Relaxed surfaces of YIr (Pm-3m)

Miller indices refer to the conventional cell with roughly a = 3.4 Å. A slab's termination, or an adsorbate's site, needn't be the most stable one. Unless it was free, the lattice is the bulk crystal's, which may come from another functional.

A (110) slab with NH3 added as an adsorbate (H3Ir16NY16), relaxed in RPBE with the first 16 atoms held:
36
Lattice="4.9185 6.8262 0 -4.9185 6.8262 0 0 0 22.6778" pbc="T T F"
Y 0 0 6.357
Y 0 3.413 6.357
Y 0 6.826 6.357
Y 0 10.239 6.357
Ir -2.459 5.12 6.577
Ir 2.459 5.12 6.577
Ir -2.459 8.533 6.577
Ir 2.459 8.533 6.577
Ir 0 1.707 8.758
Ir 0 5.12 8.758
Ir 0 8.533 8.758
Ir 0 11.946 8.758
Y -2.459 3.413 8.859
Y 2.459 3.413 8.859
Y -2.459 6.826 8.859
Y 2.459 6.826 8.859
Y 0 3.414 11.308
Y -4.9 6.826 11.336
Y -0.017 6.826 11.334
Y 0 10.238 11.308
Ir -2.46 5.12 11.417
Ir 2.46 5.133 11.411
Ir -2.46 8.532 11.417
Ir 2.46 8.519 11.411
Ir -0.002 1.727 13.61
Ir 0 5.105 13.61
Ir 0 8.547 13.61
Ir -0.002 11.925 13.61
Y 2.461 3.418 13.79
Y 2.459 6.826 13.815
Y 2.461 10.234 13.79
Y -2.455 6.826 13.95
N -2.721 6.826 16.518
H -3.274 6.007 16.785
H -3.274 7.645 16.785
H -1.863 6.826 17.075

A (110) slab with NH3 added as an adsorbate (H3Ir16NY16), relaxed in RPBE with the first 16 atoms held:
36
Lattice="4.9185 6.8262 0 -4.9185 6.8262 0 0 0 22.6778" pbc="T T F"
Y 0 0 6.357
Y 0 3.413 6.357
Y 0 6.826 6.357
Y 0 10.239 6.357
Ir -2.459 5.12 6.577
Ir 2.459 5.12 6.577
Ir -2.459 8.533 6.577
Ir 2.459 8.533 6.577
Ir 0 1.707 8.758
Ir 0 5.12 8.758
Ir 0 8.533 8.758
Ir 0 11.946 8.758
Y -2.459 3.413 8.859
Y 2.459 3.413 8.859
Y -2.459 6.826 8.859
Y 2.459 6.826 8.859
Y 0.002 3.416 11.317
Y -4.917 6.823 11.317
Y -0.001 6.823 11.318
Y -0.001 10.242 11.318
Ir -2.459 5.105 11.426
Ir 2.46 5.134 11.426
Ir -2.458 8.533 11.406
Ir 2.459 8.533 11.44
Ir 0.048 1.707 13.582
Ir 0.001 5.119 13.623
Ir -0.043 8.533 13.587
Ir 0.001 11.947 13.623
Y 2.46 3.424 13.817
Y -2.458 6.816 13.817
Y 2.46 6.856 13.852
Y 2.46 10.21 13.852
N 2.456 8.533 16.438
H 1.491 8.533 16.78
H 2.928 7.724 16.855
H 2.928 9.341 16.855
